Relaxed structures from a DFT study of Se on Si's site at the triple Shockley stacking fault (5,3) on (0001) in SiC (P63mc); 4H polytype

They can include metastable forms, forms that only their symmetry keeps from distorting, and reference structures, such as a clean host or a free molecule. Many lattices were held, and may come from another functional. Learned potentials proposed many of the starting structures, and made any amorphous part.

A periodic cell with the fault and a point defect at one site (144 C, 1 Se and 143 Si atoms), relaxed in r2SCAN:
288
Lattice="9.2277 -5.3276 0 0 10.6552 0 -1.538 -0.8879 30.1988" pbc="T T T"
Si 7.689 -2.664 0.008
Si 3.075 -0.001 0.009
Si 6.15 -0.001 0.009
Si 1.537 2.663 0.009
Si 4.612 2.663 0.009
Si 7.688 2.663 0.008
Si -0.001 5.327 0.008
Si 3.075 5.327 0.009
Si 6.15 5.327 0.008
Si 9.226 5.327 0.009
Si 1.537 7.991 0.008
Si 4.612 7.991 0.008
C 4.612 -2.664 1.9
C 7.688 -2.664 1.9
C -0.002 -0.001 1.9
C 3.074 -0.001 1.9
C 6.15 -0.001 1.9
C 1.536 2.663 1.9
C 4.612 2.663 1.9
C 7.688 2.663 1.899
C -0.001 5.327 1.9
C 3.074 5.327 1.9
C 6.15 5.327 1.899
C 1.536 7.991 1.9
Si 6.15 -3.553 2.523
Si 1.536 -0.889 2.524
Si 4.612 -0.889 2.524
Si 7.688 -0.888 2.524
Si -0.002 1.775 2.524
Si 3.074 1.775 2.524
Si 6.15 1.775 2.524
Si 1.536 4.439 2.524
Si 4.612 4.439 2.524
Si 7.688 4.439 2.524
Si -0.002 7.103 2.523
Si 3.075 7.103 2.524
C 6.149 -3.553 4.408
C 1.536 -0.889 4.409
C 4.612 -0.889 4.41
C 7.688 -0.889 4.409
C -0.002 1.775 4.409
C 3.074 1.775 4.409
C 6.15 1.775 4.409
C 1.536 4.439 4.41
C 4.612 4.439 4.409
C 7.687 4.438 4.408
C -0.002 7.102 4.408
C 3.074 7.103 4.409
Si 7.686 -4.441 5.039
Si 3.074 -1.777 5.041
Si 6.151 -1.778 5.039
Si 1.536 0.887 5.039
Si 4.612 0.887 5.039
Si 7.688 0.887 5.041
Si -0.002 3.551 5.04
Si 3.074 3.551 5.039
Si 6.149 3.55 5.041
Si 1.536 6.216 5.039
Si 4.612 6.215 5.041
Si -0.003 8.878 5.039
C 7.685 -4.443 6.93
C 3.074 -1.776 6.933
C 6.153 -1.78 6.93
C 1.535 0.886 6.93
C 4.612 0.886 6.932
C 7.688 0.886 6.933
C -0.001 3.55 6.932
C 6.147 3.549 6.931
C 3.074 3.551 6.931
C 1.535 6.218 6.93
C 4.611 6.215 6.933
C -0.005 8.877 6.93
Si 4.618 -0.892 7.55
Si 1.537 4.444 7.549
Si 6.15 -3.555 7.559
Si 1.53 -0.89 7.553
Si 7.689 -0.89 7.558
Si -0.006 1.77 7.553
Si 3.073 1.774 7.551
Si 6.15 1.774 7.558
Si 4.612 4.439 7.558
Si 7.685 4.437 7.558
Si -0.003 7.103 7.559
Si 3.074 7.104 7.558
C 6.152 -3.554 9.446
C 1.53 -0.891 9.439
C 4.625 -0.892 9.435
C 7.691 -0.89 9.445
C -0.007 1.77 9.438
C 3.071 1.773 9.446
C 6.151 1.773 9.444
C 4.612 4.439 9.444
C 7.685 4.437 9.438
C 1.54 4.451 9.434
C -0.002 7.104 9.446
C 3.075 7.105 9.445
Si 3.075 -0.02 10.022
Si 1.52 2.673 10.021
Si 4.615 -2.667 10.072
Si 7.69 -2.666 10.074
Si -0.004 -0.003 10.088
Si 6.157 0 10.074
Si 4.618 2.666 10.07
Si 7.687 2.666 10.076
Si -0.001 5.33 10.072
Si 3.079 5.331 10.074
Si 6.153 5.324 10.076
Si 1.536 7.992 10.074
C 3.189 -0.098 11.892
C -0.05 -0.029 11.943
C 1.51 2.81 11.892
C 4.624 -2.67 11.963
C 7.682 -2.668 11.962
C 6.169 -0.002 11.964
C 4.622 2.668 11.952
C 7.688 2.658 11.964
C -0.001 5.339 11.962
C 3.082 5.343 11.963
C 6.146 5.328 11.964
C 1.531 7.986 11.963
Si 7.7 -4.448 12.585
Si 3.074 -1.83 12.59
Si 6.151 -1.777 12.593
Si 4.646 0.902 12.601
Si 7.694 0.895 12.591
Si -0.047 3.577 12.589
Si 3.105 3.572 12.601
Si 6.159 3.555 12.585
Si 1.537 6.215 12.593
Si 4.622 6.215 12.591
Si -0.002 8.892 12.586
Se 1.929 1.113 12.753
C 7.679 -4.443 14.479
C 3.069 -1.777 14.478
C 6.148 -1.779 14.48
C 4.621 0.878 14.489
C 7.689 0.884 14.481
C -0.004 3.546 14.478
C 6.148 3.549 14.479
C 3.071 3.563 14.489
C 1.534 6.214 14.481
C 4.611 6.216 14.481
C -0.008 8.871 14.479
C 1.507 0.87 14.646
Si 6.145 -3.553 15.105
Si 1.518 -0.934 15.135
Si 4.615 -0.892 15.112
Si 7.681 -0.888 15.109
Si -0.05 1.782 15.135
Si 3.103 1.791 15.121
Si 6.155 1.773 15.113
Si 1.536 4.443 15.112
Si 4.614 4.444 15.113
Si 7.688 4.438 15.107
Si -0.004 7.098 15.105
Si 3.073 7.095 15.109
C 6.151 -3.552 16.996
C 1.54 -0.896 17.012
C 4.612 -0.891 16.998
C 7.687 -0.888 16.996
C -0.005 1.78 17.012
C 3.085 1.781 17.011
C 6.153 1.777 16.999
C 1.535 4.438 16.998
C 4.616 4.439 16.999
C 7.69 4.439 16.996
C 0 7.101 16.996
C 3.075 7.101 16.996
Si 4.612 -2.666 17.629
Si 7.683 -2.661 17.636
Si -0.002 -0.002 17.631
Si 3.078 0.001 17.633
Si 6.15 0 17.628
Si 1.54 2.665 17.632
Si 4.619 2.666 17.637
Si 7.691 2.663 17.629
Si -0.003 5.326 17.629
Si 3.076 5.325 17.628
Si 6.152 5.328 17.629
Si 1.538 7.983 17.637
C 4.612 -2.665 19.521
C 7.686 -2.663 19.525
C -0.001 -0.001 19.523
C 3.075 -0.001 19.524
C 6.15 0 19.521
C 1.537 2.663 19.523
C 4.616 2.665 19.527
C 7.69 2.663 19.522
C -0.002 5.326 19.521
C 3.075 5.326 19.521
C 6.152 5.328 19.521
C 1.537 7.987 19.526
Si 6.15 -3.553 20.148
Si 1.537 -0.89 20.147
Si 4.613 -0.889 20.146
Si 7.688 -0.888 20.147
Si -0.002 1.775 20.147
Si 3.076 1.776 20.147
Si 6.152 1.775 20.148
Si 1.537 4.438 20.146
Si 4.614 4.44 20.147
Si 7.688 4.439 20.147
Si -0.002 7.101 20.148
Si 3.075 7.101 20.147
C 6.149 -3.554 22.034
C 1.536 -0.89 22.032
C 4.612 -0.89 22.032
C 7.687 -0.889 22.033
C -0.002 1.774 22.033
C 3.074 1.774 22.033
C 6.15 1.774 22.033
C 1.536 4.438 22.032
C 4.612 4.439 22.033
C 7.688 4.438 22.033
C -0.002 7.102 22.034
C 3.074 7.102 22.033
Si 7.688 -4.441 22.659
Si 3.074 -1.777 22.659
Si 6.15 -1.777 22.659
Si 1.536 0.886 22.658
Si 4.612 0.886 22.658
Si 7.688 0.886 22.66
Si -0.002 3.55 22.659
Si 3.074 3.55 22.659
Si 6.15 3.55 22.659
Si 1.536 6.214 22.659
Si 4.612 6.214 22.66
Si -0.002 8.878 22.659
C 7.688 -4.441 24.544
C 3.074 -1.777 24.544
C 6.15 -1.777 24.545
C 1.536 0.887 24.544
C 4.612 0.886 24.544
C 7.688 0.887 24.545
C -0.002 3.55 24.544
C 3.074 3.551 24.544
C 6.149 3.55 24.545
C 1.536 6.214 24.545
C 4.612 6.214 24.545
C -0.002 8.878 24.544
Si 4.612 -2.665 25.175
Si 7.688 -2.665 25.175
Si -0.002 -0.001 25.175
Si 3.074 -0.001 25.175
Si 6.15 -0.001 25.175
Si 1.536 2.662 25.175
Si 4.612 2.662 25.175
Si 7.688 2.663 25.175
Si -0.002 5.326 25.175
Si 3.074 5.326 25.175
Si 6.15 5.326 25.175
Si 1.536 7.99 25.175
C 4.612 -2.665 27.067
C 7.688 -2.665 27.067
C -0.002 -0.001 27.067
C 3.074 -0.001 27.067
C 6.15 -0.001 27.067
C 1.536 2.663 27.067
C 4.612 2.663 27.067
C 7.688 2.663 27.067
C -0.002 5.327 27.067
C 3.074 5.327 27.067
C 6.15 5.327 27.067
C 1.536 7.991 27.067
Si 7.688 -4.441 27.691
Si 3.074 -1.777 27.691
Si 6.15 -1.777 27.691
Si 1.536 0.887 27.691
Si 4.612 0.887 27.691
Si 7.688 0.887 27.691
Si -0.002 3.551 27.691
Si 3.074 3.551 27.691
Si 6.15 3.551 27.691
Si 1.536 6.215 27.691
Si 4.612 6.215 27.691
Si -0.002 8.879 27.691
C 7.688 -4.441 29.576
C 3.075 -1.777 29.576
C 6.151 -1.777 29.576
C 1.537 0.887 29.576
C 4.612 0.887 29.576
C 7.689 0.887 29.576
C -0.001 3.551 29.576
C 3.074 3.551 29.576
C 6.15 3.551 29.576
C 1.537 6.215 29.576
C 4.613 6.215 29.576
C -0.001 8.879 29.576

A periodic cell with the fault and a point defect at one site (144 C, 1 Se and 143 Si atoms), relaxed in r2SCAN:
288
Lattice="9.2277 -5.3276 0 0 10.6552 0 -1.538 -0.8879 30.1988" pbc="T T T"
Si 7.684 -2.668 0.006
Si 3.07 -0.004 0.006
Si 6.146 -0.004 0.006
Si 9.222 -0.004 0.006
Si 1.532 2.66 0.006
Si 4.608 2.66 0.006
Si 7.684 2.66 0.006
Si 3.069 5.324 0.006
Si 6.146 5.324 0.006
Si 9.222 5.324 0.006
Si 1.532 7.988 0.006
Si 4.608 7.988 0.006
C 4.603 -2.67 1.897
C 7.679 -2.67 1.898
C -0.01 -0.006 1.897
C 3.066 -0.006 1.897
C 6.141 -0.007 1.896
C 1.528 2.658 1.897
C 4.603 2.658 1.897
C 7.679 2.657 1.897
C -0.011 5.321 1.897
C 3.064 5.322 1.896
C 6.141 5.322 1.897
C 1.527 7.985 1.898
Si 6.14 -3.558 2.521
Si 1.527 -0.894 2.521
Si 4.603 -0.895 2.522
Si 7.678 -0.895 2.522
Si -0.011 1.769 2.521
Si 3.065 1.769 2.521
Si 6.141 1.768 2.519
Si 1.526 4.433 2.522
Si 4.601 4.434 2.519
Si 7.678 4.433 2.521
Si -0.011 7.097 2.521
Si 3.064 7.097 2.522
C 6.136 -3.56 4.406
C 1.523 -0.897 4.406
C 4.598 -0.898 4.407
C 7.674 -0.897 4.408
C -0.015 1.767 4.406
C 3.06 1.767 4.406
C 6.136 1.764 4.402
C 1.522 4.431 4.407
C 4.595 4.432 4.402
C 7.673 4.43 4.405
C -0.015 7.094 4.406
C 3.06 7.095 4.408
Si 7.673 -4.448 5.036
Si 3.059 -1.785 5.04
Si 6.136 -1.785 5.04
Si 1.521 0.878 5.038
Si 4.597 0.878 5.037
Si 7.674 0.879 5.038
Si -0.016 3.542 5.04
Si 3.059 3.543 5.037
Si 6.129 3.539 5.029
Si 1.522 6.207 5.039
Si 4.598 6.207 5.038
Si -0.016 8.869 5.036
C 7.669 -4.452 6.926
C 3.056 -1.786 6.932
C 6.134 -1.787 6.933
C 1.519 0.877 6.93
C 4.593 0.874 6.929
C 7.671 0.877 6.931
C -0.019 3.54 6.932
C 3.054 3.541 6.929
C 6.118 3.533 6.911
C 1.519 6.206 6.933
C 4.595 6.205 6.931
C -0.021 8.868 6.926
Si 7.653 4.418 7.53
Si 6.135 -3.564 7.558
Si 1.515 -0.898 7.556
Si 4.595 -0.9 7.554
Si 7.671 -0.898 7.558
Si -0.021 1.761 7.556
Si 3.057 1.765 7.55
Si 6.13 1.763 7.552
Si 1.518 4.43 7.554
Si 4.592 4.428 7.552
Si -0.019 7.095 7.558
Si 3.058 7.093 7.558
C 6.136 -3.563 9.446
C 1.514 -0.893 9.447
C 4.598 -0.901 9.447
C 7.673 -0.899 9.445
C -0.017 1.758 9.447
C 3.061 1.767 9.445
C 6.128 1.758 9.439
C 1.519 4.432 9.447
C 4.587 4.428 9.439
C 7.636 4.409 9.387
C -0.018 7.096 9.446
C 3.058 7.095 9.445
Si -0.073 -0.042 10.044
Si 3.06 -0.009 10.042
Si 1.522 2.654 10.042
Si 4.598 -2.677 10.071
Si 7.678 -2.676 10.074
Si 6.139 -0.011 10.075
Si 4.605 2.659 10.072
Si 7.661 2.651 10.067
Si -0.019 5.32 10.071
Si 3.06 5.322 10.075
Si 6.127 5.309 10.067
Si 1.521 7.987 10.074
C -0.307 -0.177 11.826
C 4.608 -2.661 11.96
C 7.69 -2.679 11.962
C 3.193 -0.011 11.953
C 6.162 -0.022 11.964
C 7.656 2.606 11.958
C 4.621 2.668 11.961
C 1.588 2.77 11.953
C 0 5.321 11.96
C 3.062 5.348 11.964
C 6.085 5.327 11.958
C 1.525 7.999 11.962
Si 7.637 -4.474 12.561
Si 3.073 -1.804 12.597
Si 6.151 -1.787 12.591
Se 1.629 0.94 12.647
Si 4.673 0.911 12.608
Si 7.686 0.864 12.59
Si -0.026 3.563 12.597
Si 3.125 3.591 12.608
Si 6.156 3.554 12.58
Si 1.529 6.22 12.591
Si 4.592 6.224 12.59
Si -0.056 8.851 12.561
C 7.707 -4.436 14.466
C 3.087 -1.766 14.479
C 6.163 -1.772 14.478
C 4.647 0.899 14.49
C 7.706 0.89 14.479
C 0.015 3.556 14.479
C 3.102 3.574 14.49
C 6.168 3.56 14.477
C 1.547 6.223 14.478
C 4.624 6.228 14.479
C 0.012 8.892 14.466
C 1.611 0.93 14.616
Si 6.166 -3.546 15.1
Si 1.55 -0.908 15.122
Si 4.635 -0.878 15.109
Si 7.697 -0.88 15.108
Si -0.011 1.795 15.122
Si 3.149 1.817 15.146
Si 6.181 1.787 15.113
Si 7.706 4.449 15.101
Si 1.557 4.452 15.109
Si 4.638 4.459 15.113
Si 0.013 7.113 15.1
Si 3.087 7.106 15.108
C 6.168 -3.544 16.991
C 1.553 -0.878 16.999
C 4.629 -0.88 16.994
C 7.705 -0.881 16.994
C 0.017 1.783 16.999
C 3.111 1.796 17.021
C 6.172 1.787 16.999
C 1.553 4.448 16.994
C 7.705 4.448 16.992
C 4.634 4.451 16.999
C 0.016 7.113 16.991
C 3.09 7.112 16.994
Si 4.629 -2.656 17.624
Si 7.702 -2.655 17.628
Si 0.011 0.006 17.627
Si 3.097 0.012 17.63
Si 6.168 0.01 17.625
Si 1.559 2.675 17.63
Si 4.644 2.681 17.644
Si 7.708 2.674 17.627
Si 0.015 5.336 17.624
Si 3.093 5.336 17.625
Si 6.17 5.337 17.627
Si 1.552 7.996 17.628
C 4.627 -2.658 19.517
C 7.702 -2.657 19.519
C 0.013 0.007 19.518
C 3.089 0.007 19.52
C 6.164 0.007 19.518
C 1.551 2.671 19.52
C 4.633 2.674 19.53
C 7.705 2.671 19.519
C 0.012 5.335 19.517
C 3.089 5.334 19.518
C 6.166 5.336 19.52
C 1.551 7.998 19.519
Si 6.164 -3.545 20.144
Si 1.55 -0.881 20.143
Si 4.626 -0.882 20.143
Si 7.702 -0.881 20.143
Si 0.012 1.782 20.143
Si 3.09 1.783 20.145
Si 6.167 1.783 20.147
Si 1.55 4.447 20.143
Si 4.628 4.449 20.147
Si 7.702 4.446 20.144
Si 0.012 7.11 20.144
Si 3.089 7.109 20.143
C 6.16 -3.547 22.03
C 1.546 -0.884 22.029
C 4.622 -0.884 22.029
C 7.698 -0.884 22.029
C 0.008 1.78 22.029
C 3.085 1.78 22.03
C 6.162 1.779 22.032
C 1.546 4.444 22.029
C 4.622 4.446 22.032
C 7.698 4.444 22.03
C 0.009 7.107 22.03
C 3.084 7.108 22.029
Si 7.697 -4.436 22.656
Si 3.084 -1.772 22.655
Si 6.16 -1.772 22.656
Si 1.546 0.892 22.656
Si 4.622 0.892 22.656
Si 7.698 0.891 22.657
Si 0.008 3.556 22.655
Si 3.084 3.556 22.656
Si 6.16 3.556 22.656
Si 1.546 6.219 22.656
Si 4.622 6.22 22.657
Si 0.008 8.883 22.656
C 7.694 -4.438 24.541
C 3.08 -1.774 24.541
C 6.156 -1.774 24.541
C 1.542 0.89 24.541
C 4.618 0.89 24.542
C 7.695 0.89 24.542
C 0.004 3.554 24.541
C 3.08 3.554 24.542
C 6.156 3.554 24.542
C 1.543 6.218 24.541
C 4.618 6.218 24.542
C 0.004 8.881 24.541
Si 4.618 -2.662 25.172
Si 7.694 -2.662 25.172
Si 0.004 0.002 25.172
Si 3.08 0.002 25.172
Si 6.156 0.002 25.173
Si 1.542 2.665 25.172
Si 4.618 2.665 25.172
Si 7.694 2.665 25.173
Si 0.004 5.329 25.173
Si 3.08 5.329 25.172
Si 6.156 5.329 25.173
Si 1.542 7.993 25.172
C 4.613 -2.664 27.064
C 7.689 -2.665 27.064
C -0.001 -0.001 27.064
C 3.075 -0.001 27.064
C 6.151 -0.001 27.064
C 1.537 2.663 27.064
C 4.613 2.663 27.064
C 7.689 2.663 27.064
C 0 5.327 27.064
C 3.075 5.327 27.064
C 6.151 5.327 27.064
C 1.537 7.991 27.064
Si 7.689 -4.441 27.688
Si 3.075 -1.777 27.688
Si 6.151 -1.777 27.688
Si 1.537 0.887 27.688
Si 4.613 0.887 27.688
Si 7.689 0.887 27.688
Si -0.001 3.551 27.688
Si 3.075 3.551 27.688
Si 6.151 3.551 27.688
Si 1.537 6.215 27.688
Si 4.613 6.215 27.688
Si -0.001 8.878 27.688
C 7.685 -4.443 29.574
C 3.071 -1.779 29.573
C 6.147 -1.779 29.573
C 1.533 0.885 29.573
C 4.609 0.884 29.573
C 7.685 0.885 29.574
C -0.005 3.548 29.573
C 3.07 3.549 29.573
C 6.147 3.549 29.574
C 1.533 6.212 29.573
C 4.609 6.212 29.574
C -0.005 8.876 29.574

A periodic cell with the fault and a point defect at one site (144 C, 1 Se and 143 Si atoms), relaxed in r2SCAN:
288
Lattice="9.2277 -5.3276 0 0 10.6552 0 -1.538 -0.8879 30.1988" pbc="T T T"
Si 4.615 -2.664 0.005
Si 7.691 -2.664 0.005
Si 0.001 0 0.005
Si 3.077 0 0.006
Si 6.153 0 0.005
Si 1.539 2.664 0.006
Si 4.615 2.664 0.005
Si 7.691 2.664 0.005
Si 0.001 5.327 0.005
Si 3.077 5.327 0.005
Si 6.153 5.327 0.005
Si 1.539 7.991 0.005
C 4.615 -2.664 1.897
C 7.691 -2.664 1.897
C 0.001 -0.001 1.897
C 3.077 -0.001 1.897
C 6.153 -0.001 1.896
C 1.539 2.663 1.897
C 4.615 2.663 1.897
C 7.691 2.664 1.897
C 0.001 5.327 1.897
C 3.077 5.327 1.897
C 6.153 5.327 1.897
C 1.539 7.991 1.897
Si 6.153 -3.552 2.521
Si 1.539 -0.889 2.521
Si 4.615 -0.889 2.521
Si 7.691 -0.888 2.521
Si 0.001 1.775 2.52
Si 3.077 1.775 2.521
Si 6.153 1.775 2.52
Si 1.539 4.439 2.521
Si 4.615 4.439 2.521
Si 7.69 4.439 2.521
Si 0.001 7.103 2.521
Si 3.077 7.103 2.52
C 6.152 -3.553 4.406
C 1.538 -0.889 4.406
C 4.615 -0.889 4.405
C 7.69 -0.889 4.406
C 0 1.775 4.406
C 3.077 1.775 4.406
C 6.152 1.775 4.405
C 1.538 4.439 4.407
C 4.614 4.439 4.406
C 7.689 4.439 4.407
C 0 7.103 4.406
C 3.077 7.102 4.405
Si 7.69 -4.44 5.036
Si 3.077 -1.778 5.036
Si 6.153 -1.777 5.037
Si 1.538 0.887 5.036
Si 4.615 0.886 5.036
Si 7.69 0.887 5.038
Si 6.15 3.55 5.036
Si 0 3.551 5.037
Si 3.076 3.551 5.037
Si 1.538 6.216 5.036
Si 4.614 6.214 5.038
Si 0 8.878 5.037
C 7.689 -4.441 6.929
C 3.078 -1.778 6.927
C 6.154 -1.779 6.927
C 1.538 0.886 6.927
C 4.616 0.885 6.926
C 7.689 0.887 6.93
C 3.074 3.55 6.929
C 6.147 3.548 6.927
C -0.001 3.551 6.929
C 1.537 6.219 6.927
C 4.613 6.213 6.93
C -0.001 8.88 6.929
Si 0 1.774 7.549
Si 3.079 1.77 7.55
Si 1.536 4.445 7.546
Si 7.683 4.437 7.546
Si 6.15 -3.553 7.555
Si 1.543 -0.89 7.55
Si 4.616 -0.891 7.554
Si 7.689 -0.888 7.555
Si 6.15 1.773 7.555
Si 4.611 4.438 7.555
Si -0.001 7.104 7.555
Si 3.076 7.103 7.556
C 6.15 -3.554 9.441
C 1.543 -0.891 9.436
C 4.616 -0.891 9.434
C 7.689 -0.888 9.441
C 0.002 1.773 9.443
C 3.08 1.77 9.435
C 6.149 1.773 9.443
C 4.61 4.438 9.442
C 7.676 4.436 9.432
C 1.533 4.452 9.432
C -0.002 7.106 9.442
C 3.075 7.104 9.443
Si -0.001 -0.02 10.018
Si 1.553 2.673 10.018
Si 4.614 -2.661 10.073
Si 7.683 -2.662 10.067
Si 3.078 -0.003 10.084
Si 6.148 -0.004 10.073
Si 4.611 2.662 10.071
Si 7.686 2.662 10.069
Si -0.006 5.332 10.071
Si 3.075 5.33 10.069
Si 6.144 5.328 10.071
Si 1.537 7.992 10.071
C 7.68 -2.659 11.949
C -0.115 -0.096 11.89
C 3.125 -0.03 11.939
C 1.563 2.811 11.889
C 4.613 -2.67 11.961
C 6.155 0.001 11.961
C 4.619 2.66 11.959
C 7.678 2.658 11.959
C -0.009 5.344 11.961
C 3.074 5.338 11.959
C 6.133 5.325 11.96
C 1.543 7.987 11.959
Si 7.656 -4.425 12.598
Si 3.076 -1.763 12.582
Si 6.143 -1.772 12.581
Si 4.602 0.879 12.582
Si 7.68 0.888 12.588
Si -0.031 3.573 12.598
Si 3.122 3.577 12.586
Si 6.15 3.551 12.589
Si 1.537 6.215 12.589
Si 4.608 6.222 12.588
Si 0 8.826 12.586
Se 1.145 1.115 12.749
C 7.681 -4.449 14.486
C 3.082 -1.784 14.476
C 6.154 -1.778 14.476
C 4.624 0.885 14.476
C 7.691 0.889 14.478
C 3.078 3.547 14.475
C 6.154 3.549 14.477
C 0.003 3.564 14.486
C 1.541 6.214 14.477
C 4.614 6.213 14.478
C 0.005 8.879 14.475
C 1.568 0.871 14.642
Si 6.147 -3.554 15.11
Si 1.556 -0.934 15.132
Si 4.615 -0.889 15.104
Si 7.689 -0.883 15.11
Si -0.028 1.792 15.118
Si 3.125 1.782 15.132
Si 6.158 1.775 15.102
Si 1.539 4.443 15.109
Si 4.621 4.441 15.106
Si 7.687 4.437 15.109
Si 0.002 7.096 15.106
Si 3.079 7.098 15.102
C 6.151 -3.55 16.996
C 1.536 -0.895 17.008
C 4.614 -0.888 16.993
C 7.687 -0.888 16.996
C -0.009 1.781 17.008
C 3.082 1.781 17.008
C 6.153 1.776 16.993
C 1.541 4.439 16.995
C 4.616 4.44 16.993
C 7.692 4.438 16.995
C 0.001 7.101 16.993
C 3.076 7.102 16.993
Si 4.613 -2.664 17.626
Si 7.685 -2.661 17.634
Si -0.003 0.001 17.629
Si 3.078 -0.001 17.628
Si 6.151 0.001 17.626
Si 1.536 2.666 17.629
Si 4.62 2.668 17.633
Si 7.692 2.662 17.626
Si 0 5.325 17.624
Si 3.078 5.327 17.626
Si 6.154 5.329 17.624
Si 1.537 7.984 17.633
C 4.614 -2.664 19.518
C 7.688 -2.662 19.524
C 0.001 0 19.52
C 3.077 0 19.519
C 6.152 0.001 19.518
C 1.539 2.664 19.52
C 4.618 2.665 19.522
C 7.692 2.663 19.518
C 0.001 5.327 19.517
C 3.078 5.327 19.518
C 6.153 5.328 19.517
C 1.539 7.988 19.522
Si 6.151 -3.552 20.144
Si 1.539 -0.889 20.144
Si 4.615 -0.888 20.143
Si 7.69 -0.887 20.144
Si 0 1.776 20.144
Si 3.077 1.776 20.143
Si 6.154 1.776 20.145
Si 1.539 4.44 20.143
Si 4.616 4.441 20.144
Si 7.691 4.439 20.143
Si 0.001 7.102 20.144
Si 3.078 7.102 20.144
C 6.152 -3.552 22.03
C 1.539 -0.889 22.029
C 4.615 -0.888 22.029
C 7.69 -0.887 22.03
C 0 1.776 22.03
C 3.077 1.775 22.029
C 6.153 1.775 22.03
C 1.538 4.439 22.029
C 4.614 4.44 22.03
C 7.69 4.439 22.029
C 0 7.103 22.03
C 3.077 7.103 22.03
Si 7.69 -4.44 22.655
Si 3.077 -1.776 22.655
Si 6.153 -1.776 22.655
Si 1.538 0.888 22.655
Si 4.615 0.888 22.655
Si 7.691 0.888 22.656
Si 0 3.552 22.655
Si 3.076 3.551 22.655
Si 6.152 3.552 22.656
Si 1.539 6.215 22.656
Si 4.615 6.215 22.656
Si 0 8.879 22.655
C 7.691 -4.44 24.541
C 3.077 -1.776 24.541
C 6.153 -1.776 24.541
C 1.539 0.888 24.541
C 4.615 0.888 24.541
C 7.691 0.888 24.542
C 0.001 3.552 24.541
C 3.077 3.552 24.541
C 6.153 3.552 24.541
C 1.539 6.215 24.541
C 4.615 6.215 24.542
C 0.001 8.879 24.541
Si 4.615 -2.664 25.172
Si 7.691 -2.664 25.172
Si 0.001 0 25.172
Si 3.077 0 25.172
Si 6.153 0 25.172
Si 1.539 2.664 25.172
Si 4.615 2.664 25.172
Si 7.691 2.664 25.172
Si 0.001 5.328 25.172
Si 3.077 5.327 25.172
Si 6.153 5.328 25.172
Si 1.539 7.991 25.172
C 4.615 -2.664 27.064
C 7.691 -2.664 27.064
C 0.001 0 27.063
C 3.077 0 27.064
C 6.153 0 27.064
C 1.539 2.664 27.064
C 4.615 2.664 27.064
C 7.691 2.664 27.064
C 0.001 5.328 27.064
C 3.077 5.327 27.064
C 6.153 5.328 27.064
C 1.539 7.991 27.064
Si 7.691 -4.44 27.688
Si 3.077 -1.776 27.688
Si 6.153 -1.776 27.688
Si 1.539 0.888 27.688
Si 4.615 0.888 27.688
Si 7.691 0.888 27.688
Si 0.001 3.551 27.688
Si 3.077 3.552 27.688
Si 6.153 3.552 27.688
Si 1.539 6.215 27.688
Si 4.615 6.215 27.688
Si 0.001 8.879 27.688
C 7.691 -4.44 29.573
C 3.077 -1.776 29.573
C 6.153 -1.776 29.573
C 1.539 0.888 29.573
C 4.615 0.888 29.573
C 7.691 0.888 29.573
C 0.001 3.551 29.573
C 3.077 3.552 29.573
C 6.153 3.552 29.573
C 1.539 6.215 29.573
C 4.615 6.215 29.573
C 0.001 8.879 29.573
